Relaxed structures from a DFT study of TiN (Fm-3m); under a constant hydrostatic tension of 2 GPa, in tension along [100]

They can include metastable forms, forms that only their symmetry keeps from distorting, and reference structures, such as a clean host or a free molecule. Many lattices were held, and may come from another functional.

The crystal (TiN), relaxed in r2SCAN with its tensile strain held at 1% and its other strains free, under a hydrostatic tension of 2 GPa:
{"group": "I4/mmm", "cell": {"a": 2.994, "c": 4.283}, "sites": [["N", "2b", 0, 0, 0.5], ["Ti", "2a", 0, 0, 0]]}

The crystal (TiN), relaxed in r2SCAN with its tensile strain held at 2.5% and its other strains free, under a hydrostatic tension of 2 GPa:
{"group": "I4/mmm", "cell": {"a": 2.986, "c": 4.347}, "sites": [["N", "2b", 0, 0, 0.5], ["Ti", "2a", 0, 0, 0]]}

The crystal (TiN), relaxed in r2SCAN with its tensile strain held at 5% and its other strains free, under a hydrostatic tension of 2 GPa:
{"group": "I4/mmm", "cell": {"a": 2.974, "c": 4.453}, "sites": [["N", "2b", 0, 0, 0.5], ["Ti", "2a", 0, 0, 0]]}

The crystal (TiN), relaxed in r2SCAN with its tensile strain held at 7.5% and its other strains free, under a hydrostatic tension of 2 GPa:
{"group": "I4/mmm", "cell": {"a": 2.965, "c": 4.559}, "sites": [["N", "2b", 0, 0, 0.5], ["Ti", "2a", 0, 0, 0]]}

The crystal (TiN), relaxed in r2SCAN with its tensile strain held at 10% and its other strains free, under a hydrostatic tension of 2 GPa:
{"group": "I4/mmm", "cell": {"a": 2.955, "c": 4.665}, "sites": [["N", "2b", 0, 0, 0.5], ["Ti", "2a", 0, 0, 0]]}

The crystal (TiN), relaxed in r2SCAN with its tensile strain held at 12.5% and its other strains free, under a hydrostatic tension of 2 GPa:
{"group": "I4/mmm", "cell": {"a": 2.945, "c": 4.771}, "sites": [["N", "2b", 0, 0, 0.5], ["Ti", "2a", 0, 0, 0]]}

The crystal (TiN), relaxed in r2SCAN with its tensile strain held at 17.5% and its other strains free, under a hydrostatic tension of 2 GPa:
{"group": "I4/mmm", "cell": {"a": 2.926, "c": 4.983}, "sites": [["N", "2b", 0, 0, 0.5], ["Ti", "2a", 0, 0, 0]]}

The crystal (TiN), relaxed in r2SCAN with its tensile strain held at 15% and its other strains free, under a hydrostatic tension of 2 GPa:
{"group": "I4/mmm", "cell": {"a": 2.935, "c": 4.877}, "sites": [["N", "2b", 0, 0, 0.5], ["Ti", "2a", 0, 0, 0]]}

The crystal (TiN), relaxed in PBEsol with its tensile strain held at 1% and its other strains free, under a hydrostatic tension of 2 GPa:
{"group": "I4/mmm", "cell": {"a": 2.974, "c": 4.255}, "sites": [["N", "2b", 0, 0, 0.5], ["Ti", "2a", 0, 0, 0]]}

The crystal (TiN), relaxed in PBEsol with its tensile strain held at 2.5% and its other strains free, under a hydrostatic tension of 2 GPa:
{"group": "I4/mmm", "cell": {"a": 2.968, "c": 4.319}, "sites": [["N", "2b", 0, 0, 0.5], ["Ti", "2a", 0, 0, 0]]}

The crystal (TiN), relaxed in PBEsol with its tensile strain held at 5% and its other strains free, under a hydrostatic tension of 2 GPa:
{"group": "I4/mmm", "cell": {"a": 2.957, "c": 4.424}, "sites": [["N", "2b", 0, 0, 0.5], ["Ti", "2a", 0, 0, 0]]}

The crystal (TiN), relaxed in PBEsol with its tensile strain held at 7.5% and its other strains free, under a hydrostatic tension of 2 GPa:
{"group": "I4/mmm", "cell": {"a": 2.947, "c": 4.529}, "sites": [["N", "2b", 0, 0, 0.5], ["Ti", "2a", 0, 0, 0]]}

The crystal (TiN), relaxed in PBEsol with its tensile strain held at 10% and its other strains free, under a hydrostatic tension of 2 GPa:
{"group": "I4/mmm", "cell": {"a": 2.938, "c": 4.635}, "sites": [["N", "2b", 0, 0, 0.5], ["Ti", "2a", 0, 0, 0]]}

The crystal (TiN), relaxed in PBEsol with its tensile strain held at 12.5% and its other strains free, under a hydrostatic tension of 2 GPa:
{"group": "I4/mmm", "cell": {"a": 2.928, "c": 4.74}, "sites": [["N", "2b", 0, 0, 0.5], ["Ti", "2a", 0, 0, 0]]}

The crystal (TiN), relaxed in PBEsol with its tensile strain held at 17.5% and its other strains free, under a hydrostatic tension of 2 GPa:
{"group": "I4/mmm", "cell": {"a": 2.91, "c": 4.951}, "sites": [["N", "2b", 0, 0, 0.5], ["Ti", "2a", 0, 0, 0]]}

The crystal (TiN), relaxed in PBEsol with its tensile strain held at 15% and its other strains free, under a hydrostatic tension of 2 GPa:
{"group": "I4/mmm", "cell": {"a": 2.919, "c": 4.845}, "sites": [["N", "2b", 0, 0, 0.5], ["Ti", "2a", 0, 0, 0]]}

The crystal (TiN), relaxed in RPBE with its tensile strain held at 1% and its other strains free, under a hydrostatic tension of 2 GPa:
{"group": "I4/mmm", "cell": {"a": 3.024, "c": 4.326}, "sites": [["N", "2b", 0, 0, 0.5], ["Ti", "2a", 0, 0, 0]]}

The crystal (TiN), relaxed in RPBE with its tensile strain held at 2.5% and its other strains free, under a hydrostatic tension of 2 GPa:
{"group": "I4/mmm", "cell": {"a": 3.016, "c": 4.391}, "sites": [["N", "2b", 0, 0, 0.5], ["Ti", "2a", 0, 0, 0]]}

The crystal (TiN), relaxed in RPBE with its tensile strain held at 5% and its other strains free, under a hydrostatic tension of 2 GPa:
{"group": "I4/mmm", "cell": {"a": 3.004, "c": 4.498}, "sites": [["N", "2b", 0, 0, 0.5], ["Ti", "2a", 0, 0, 0]]}

The crystal (TiN), relaxed in RPBE with its tensile strain held at 7.5% and its other strains free, under a hydrostatic tension of 2 GPa:
{"group": "I4/mmm", "cell": {"a": 2.993, "c": 4.605}, "sites": [["N", "2b", 0, 0, 0.5], ["Ti", "2a", 0, 0, 0]]}

The crystal (TiN), relaxed in RPBE with its tensile strain held at 10% and its other strains free, under a hydrostatic tension of 2 GPa:
{"group": "I4/mmm", "cell": {"a": 2.983, "c": 4.712}, "sites": [["N", "2b", 0, 0, 0.5], ["Ti", "2a", 0, 0, 0]]}

The crystal (TiN), relaxed in RPBE with its tensile strain held at 15% and its other strains free, under a hydrostatic tension of 2 GPa:
{"group": "I4/mmm", "cell": {"a": 2.962, "c": 4.926}, "sites": [["N", "2b", 0, 0, 0.5], ["Ti", "2a", 0, 0, 0]]}

The crystal (TiN), relaxed in RPBE with its tensile strain held at 17.5% and its other strains free, under a hydrostatic tension of 2 GPa:
{"group": "I4/mmm", "cell": {"a": 2.952, "c": 5.033}, "sites": [["N", "2b", 0, 0, 0.5], ["Ti", "2a", 0, 0, 0]]}

The crystal (TiN), relaxed in RPBE with its tensile strain held at 12.5% and its other strains free, under a hydrostatic tension of 2 GPa:
{"group": "I4/mmm", "cell": {"a": 2.972, "c": 4.819}, "sites": [["N", "2b", 0, 0, 0.5], ["Ti", "2a", 0, 0, 0]]}
